Relaxed crystal structures

MnZrF6 (R-3), relaxed in r2SCAN+U:
{"group": "R-3", "cell": {"a": 5.637, "c": 14.337}, "sites": [["Mn", "3a", 0, 0, 0], ["Zr", "3b", 0, 0, 0.5], ["F", "18f", 0.0079, 0.4285, 0.2479]]}

MnSiF6 (P21/c), relaxed in r2SCAN+U:
{"group": "P2_1/n", "cell": {"a": 5.067, "b": 5.281, "c": 7.33, "beta": 89.72}, "sites": [["Mn", "2a", 0, 0, 0], ["Si", "2d", 0, 0, 0.5], ["F", "4e", 0.6654, 0.7693, 0.0496], ["F", "4e", 0.2284, 0.6719, -0.0508], ["F", "4e", 0.1019, 0.9792, 0.2802]]}

MnSiF6 (P-31c), relaxed in r2SCAN+U:
{"group": "P-31c", "cell": {"a": 4.843, "c": 8.939}, "sites": [["Mn", "2b", 0, 0, 0], ["Si", "2d", "2/3", "1/3", 0.25], ["F", "12i", 0.3795, 0.051, 0.14]]}

MnSiF6 (P-31c), relaxed in r2SCAN+U:
{"group": "P-31c", "cell": {"a": 4.868, "c": 9.048}, "sites": [["Si", "2b", 0, 0, 0], ["Mn", "2d", "2/3", "1/3", 0.25], ["F", "12i", 0.2922, 0.0175, 0.1082]]}

MnSiF6 (P312), relaxed in r2SCANh:
{"group": "P312", "cell": {"a": 4.787, "c": 4.512}, "sites": [["Si", "1a", 0, 0, 0], ["Mn", "1f", "2/3", "1/3", 0.5], ["F", "6l", 0.2894, 0.0044, 0.2174]]}
